Relaxed surfaces of Rb2Sb4S7 (P21/c)

Miller indices refer to the conventional cell with roughly a = 7.1 Å, b = 12.2 Å, c = 10.7 Å, beta = 128.1°. A slab's termination, or an adsorbate's site, needn't be the most stable one. Unless it was free, the lattice is the bulk crystal's, which may come from another functional.

A (001) slab (16 Rb, 56 S and 32 Sb atoms), relaxed in r2SCAN with the first 54 atoms held:
104
Lattice="12.4063 0 0 0 14.4391 0 0 0 33.011" pbc="T T F"
S 6.203 3.418 12.228
S 6.203 10.637 12.228
Sb 8.123 1.42 12.711
Sb 8.123 8.64 12.711
Sb 4.511 1.538 13.527
Rb 0.775 5.473 13.519
Sb 4.511 8.757 13.527
Rb 0.775 12.693 13.519
S 9.55 3.177 13.567
S 9.55 10.396 13.567
S 9.915 6.959 13.734
S 9.915 14.178 13.734
S 0.44 2.136 14.102
S 0.44 9.355 14.102
S 6.643 0.898 14.631
S 6.643 8.117 14.631
S 3.712 3.294 14.999
S 3.712 10.514 14.999
Sb 10.714 1.496 15.206
Rb 6.978 4.78 15.214
S 3.346 7.076 15.166
Sb 10.714 8.715 15.206
Rb 6.978 11.999 15.214
S 3.346 14.296 15.166
Sb 1.92 1.613 16.023
Sb 1.92 8.833 16.023
S 0 6.835 16.505
S 0 14.055 16.505
Sb 10.486 4.838 16.988
Sb 10.486 12.058 16.988
Rb 5.428 1.671 17.797
Sb 1.693 4.955 17.805
S 9.06 6.594 17.845
Rb 5.428 8.891 17.797
Sb 1.693 12.175 17.805
S 9.06 13.814 17.845
S 8.694 3.157 18.012
S 8.694 10.376 18.012
S 5.763 5.553 18.38
S 5.763 12.773 18.38
S 11.966 4.316 18.908
S 11.966 11.535 18.908
S 2.491 6.712 19.277
S 2.491 13.932 19.277
S 2.857 3.275 19.444
S 2.857 10.494 19.444
Rb 11.632 0.978 19.492
Sb 7.896 4.914 19.484
Rb 11.632 8.197 19.492
Sb 7.896 12.133 19.484
Sb 4.283 5.031 20.3
Sb 4.283 12.25 20.3
S 6.203 3.033 20.783
S 6.203 10.253 20.783
S 0.073 0.008 7.888
Sb 10.634 12.76 8.252
Sb 10.287 4.887 8.517
Sb 1.687 12.796 9.026
Rb 5.561 1.79 9.325
Sb 1.747 5.171 9.303
S 9.157 6.858 9.271
Rb 5.52 9.522 9.277
S 9.114 14.297 9.363
S 8.774 10.65 9.554
S 5.762 12.959 9.626
S 8.664 3.451 9.656
S 5.819 6.038 9.891
S 12.052 11.952 10.13
S 11.966 4.73 10.358
S 2.572 14.404 10.636
S 2.997 3.589 10.71
S 2.443 7.016 10.669
Sb 7.937 12.465 10.808
Rb 11.754 1.264 10.907
Rb 11.536 8.802 10.948
S 2.825 10.895 10.925
Sb 7.899 5.362 11.044
Sb 4.29 12.628 11.616
Sb 4.335 5.405 11.749
Sb 8.071 1.046 21.262
Sb 8.117 8.262 21.395
Sb 4.507 1.089 21.967
Rb 0.652 5.187 22.104
S 9.581 9.995 22.086
Rb 0.87 12.088 22.063
Sb 4.469 8.425 22.203
S 9.409 2.862 22.301
S 9.963 13.874 22.342
S 9.834 6.486 22.375
S 0.441 1.721 22.653
S 0.355 8.939 22.881
S 6.587 0.413 23.119
S 3.742 3.001 23.355
S 6.644 7.932 23.385
S 3.632 10.24 23.457
S 3.292 6.593 23.648
Sb 10.66 1.28 23.708
Rb 6.845 4.661 23.686
Rb 6.886 11.368 23.734
S 3.249 14.033 23.74
Sb 10.719 8.094 23.985
Sb 2.119 1.564 24.494
Sb 1.773 8.13 24.759
S 12.333 6.443 25.123

A (001) slab (8 Rb, 28 S and 16 Sb atoms), relaxed in r2SCAN with the first 26 atoms held:
52
Lattice="7.2195 0 0 0 12.4063 0 0 0 32.5282" pbc="T T F"
S 3.802 6.203 12.228
Sb 5.799 8.123 12.711
Rb 1.746 0.775 13.519
Sb 5.682 4.511 13.527
S 4.043 9.55 13.567
S 0.261 9.915 13.734
S 5.084 0.44 14.102
S 6.322 6.643 14.631
S 3.925 3.712 14.999
S 0.143 3.346 15.166
Rb 2.44 6.978 15.214
Sb 5.724 10.714 15.206
Sb 5.607 1.92 16.023
S 0.384 0 16.505
Sb 2.381 10.486 16.988
Sb 2.264 1.693 17.805
Rb 5.548 5.428 17.797
S 0.625 9.06 17.845
S 4.063 8.694 18.012
S 1.666 5.763 18.38
S 2.904 11.966 18.908
S 0.507 2.491 19.277
S 3.945 2.857 19.444
Sb 2.306 7.896 19.484
Rb 6.242 11.632 19.492
Sb 2.189 4.283 20.3
S 0.215 0.023 7.876
Sb 1.902 10.554 8.354
Sb 1.763 1.605 9.082
Rb 5.044 5.405 9.288
S 0.212 9.112 9.338
S 1.371 5.69 9.641
S 3.757 8.696 9.624
S 2.592 12.002 10.251
S 0.079 2.472 10.645
Sb 1.886 7.85 10.801
Rb 5.838 11.689 10.752
S 3.552 2.836 11.07
Sb 1.713 4.225 11.622
S 4.414 6.212 20.858
Sb 6.223 8.066 21.301
Rb 2.201 0.786 21.969
Sb 6.161 4.512 21.995
S 4.489 9.474 22.37
S 0.762 10.006 22.551
S 5.608 0.456 22.735
S 6.865 6.583 23.174
S 4.301 3.698 23.463
Rb 2.91 6.841 23.712
S 0.55 3.246 23.842
Sb 6.101 10.693 23.819
Sb 5.815 2.114 24.584

A (10-2) slab (8 Rb, 28 S and 16 Sb atoms), relaxed in r2SCAN with the first 16 atoms held:
52
Lattice="11.4461 0 0 0 12.4063 0 0 0 26.0848" pbc="T T F"
S 8.431 9.06 11.054
S 2.707 9.55 11.054
Sb 11.28 1.92 11.516
Sb 5.557 4.283 11.516
S 7.439 2.491 12.093
S 1.716 3.712 12.093
Rb 4.269 0.775 12.738
Rb 9.992 5.428 12.738
Rb 2.541 6.978 13.346
Rb 8.264 11.632 13.346
S 10.818 8.694 13.992
S 5.095 9.915 13.992
Sb 6.977 8.123 14.568
Sb 1.254 10.486 14.568
S 9.826 2.857 15.031
S 4.103 3.346 15.031
Rb 9.128 7 8.407
Rb 3.405 11.609 8.407
S 6.029 8.733 8.566
S 0.306 9.876 8.566
Sb 2.158 8.143 9.206
Sb 7.881 10.467 9.206
S 5.116 2.915 9.528
S 10.839 3.288 9.528
Sb 7.327 1.732 9.803
Sb 1.604 4.471 9.803
S 0.433 6.631 10.159
S 6.156 11.978 10.159
S 3.99 6.227 10.378
S 9.713 12.383 10.378
S 1.601 0.336 10.873
S 7.324 5.867 10.873
Sb 5.868 7.912 10.88
Sb 0.145 10.698 10.88
Sb 0.942 1.709 15.205
Sb 6.665 4.495 15.205
S 5.21 6.54 15.212
S 10.933 12.07 15.212
S 2.821 0.024 15.707
S 8.544 6.18 15.707
S 6.378 0.428 15.925
S 0.655 5.775 15.925
Sb 10.93 7.935 16.282
Sb 5.207 10.674 16.282
S 1.695 9.118 16.557
S 7.418 9.491 16.557
Sb 4.652 1.939 16.879
Sb 10.376 4.264 16.879
S 0.782 2.53 17.518
S 6.505 3.673 17.518
Rb 9.129 0.797 17.678
Rb 3.406 5.406 17.678

A (100) slab (8 Rb, 28 S and 16 Sb atoms), relaxed in r2SCAN with the first 18 atoms held:
52
Lattice="10.9507 0 0 0 12.4063 0 0 0 27.1808" pbc="T T F"
Sb 1.838 8.123 11.729
Sb 7.314 10.486 11.729
S 4.356 2.491 11.764
S 9.832 3.712 11.764
S 5.548 9.06 12.566
S 0.073 9.55 12.566
Rb 8.736 6.978 12.79
Rb 3.261 11.632 12.79
S 6.444 0 13.59
S 0.969 6.203 13.59
Rb 9.628 0.775 14.39
Rb 4.152 5.428 14.39
S 1.865 2.857 14.615
S 7.341 3.346 14.615
S 3.057 8.694 15.416
S 8.532 9.915 15.416
Sb 5.575 1.92 15.452
Sb 0.1 4.283 15.452
S 0.115 12.255 7.926
Rb 3.287 0.581 8.648
S 6.253 2.882 8.879
S 1.072 3.226 8.898
Rb 8.689 5.29 9.036
Sb 10.182 1.64 9.363
S 7.546 8.624 9.798
Sb 4.56 4.137 9.945
S 2.26 9.94 9.873
Sb 10.873 10.642 9.972
S 0.698 6.656 10.061
S 6.23 12.001 10.121
Sb 5.335 7.895 10.402
Sb 1.052 4.418 11.139
S 0.007 0.33 11.305
S 5.958 5.693 11.332
Sb 6.674 1.61 11.51
Sb 0.74 7.813 15.671
S 1.455 11.896 15.849
S 7.406 6.533 15.876
Sb 6.362 10.621 16.042
Sb 2.079 1.692 16.779
S 6.716 0.453 17.12
S 1.183 5.798 17.059
Sb 7.491 4.439 17.209
Sb 2.853 10.34 17.236
S 5.153 3.737 17.308
S 10.818 2.42 17.383
Sb 8.182 7.843 17.818
Rb 9.675 11.493 18.144
S 1.161 9.085 18.301
S 6.341 9.429 18.283
Rb 4.127 6.784 18.533
S 7.299 6.052 19.255

A (30-2) slab (20 Rb, 70 S and 40 Sb atoms), relaxed in r2SCAN with the first 50 atoms held:
130
Lattice="12.4063 0 0 0 26.3738 0 0 0 28.8663" pbc="T T F"
Sb 1.693 10.731 12.305
Sb 4.511 23.917 12.305
Sb 10.486 9.909 12.378
Sb 8.123 23.096 12.378
S 2.857 3.701 12.634
S 3.346 16.888 12.634
Rb 6.978 8.169 12.73
Rb 11.632 21.356 12.73
S 8.694 2.281 12.849
S 5.763 11.428 12.754
S 9.915 15.468 12.849
S 0.44 24.615 12.754
S 2.491 12.567 13.676
S 3.712 25.754 13.676
S 11.966 3.42 13.77
Rb 0.775 6.679 13.795
S 6.643 16.607 13.77
Rb 5.428 19.866 13.795
S 9.06 11.147 13.89
S 9.55 24.334 13.89
Sb 4.283 4.939 14.146
Sb 1.92 18.126 14.146
Sb 7.896 4.117 14.22
Sb 10.714 17.304 14.22
S 0 9.898 14.433
S 6.203 23.085 14.433
Sb 1.693 2.493 14.647
Sb 4.511 15.68 14.647
Sb 10.486 1.671 14.72
Sb 8.123 14.858 14.72
S 3.346 8.65 14.976
S 2.857 21.837 14.976
S 5.763 3.19 15.096
Rb 11.632 13.118 15.072
S 0.44 16.377 15.096
Rb 6.978 26.305 15.072
S 9.915 7.23 15.191
S 8.694 20.417 15.191
S 2.491 4.329 16.018
S 3.712 17.516 16.018
S 6.643 8.369 16.112
Rb 5.428 11.628 16.137
S 11.966 21.556 16.112
Rb 0.775 24.815 16.137
S 9.06 2.909 16.232
S 9.55 16.096 16.232
Sb 1.92 9.888 16.488
Sb 4.283 23.075 16.488
Sb 10.714 9.066 16.562
Sb 7.896 22.253 16.562
S 3.403 7.352 8.055
S 2.8 20.539 8.055
S 9.98 5.418 8.274
S 8.629 18.605 8.274
S 6.66 6.693 9.011
S 11.949 19.88 9.011
Rb 5.612 10.056 9.07
Rb 0.591 23.243 9.07
Sb 10.716 7.224 9.701
Sb 7.893 20.411 9.701
Sb 2.027 8.279 9.797
S 6.255 13.178 9.796
Sb 4.176 21.466 9.797
S 12.354 26.365 9.796
Sb 4.519 5.827 9.866
Sb 1.684 19.014 9.866
Sb 8.075 4.925 9.981
Sb 10.535 18.112 9.981
S 2.895 11.813 10.208
S 3.309 25 10.208
S 0.525 6.336 10.338
S 5.678 19.523 10.338
Rb 11.609 3.163 10.41
Rb 7 16.35 10.41
S 8.668 10.417 10.498
S 9.942 23.604 10.498
S 11.972 11.605 11.348
S 6.637 24.792 11.348
S 3.73 7.575 11.442
S 2.473 20.762 11.442
S 9.487 6.18 11.576
Sb 4.424 13.138 11.552
S 9.122 19.367 11.576
Sb 1.779 26.325 11.552
Rb 5.393 1.577 11.678
Rb 0.81 14.764 11.678
Sb 7.86 12.328 11.752
Sb 10.749 25.515 11.752
S 6.126 4.935 12.022
S 0.077 18.122 12.022
S 12.329 1.675 16.844
S 6.28 14.862 16.844
Sb 4.546 7.469 17.114
Sb 1.657 20.656 17.114
Rb 11.596 5.033 17.188
Rb 7.014 18.22 17.188
S 3.284 0.43 17.29
Sb 7.982 6.659 17.315
S 2.919 13.617 17.29
Sb 10.628 19.846 17.315
S 8.676 12.222 17.425
S 9.933 25.409 17.425
S 0.434 8.192 17.518
S 5.769 21.378 17.518
S 3.739 9.38 18.368
S 2.465 22.567 18.368
S 6.728 0.274 18.528
Rb 5.406 3.447 18.456
S 11.881 13.461 18.528
Rb 0.797 16.634 18.456
S 9.512 7.984 18.659
S 9.098 21.171 18.659
Sb 1.872 1.685 18.885
Sb 4.332 14.872 18.885
Sb 10.723 0.783 19
Sb 7.887 13.97 19
S 6.151 6.619 19.07
Sb 10.38 11.518 19.069
S 0.052 19.806 19.07
Sb 8.23 24.705 19.069
Sb 1.69 12.573 19.165
Sb 4.513 25.76 19.165
Rb 6.794 9.741 19.796
Rb 11.815 22.928 19.796
S 5.746 13.104 19.855
S 0.457 26.291 19.855
S 3.777 1.192 20.593
S 2.426 14.378 20.593
S 9.003 12.445 20.811
S 9.606 25.632 20.811
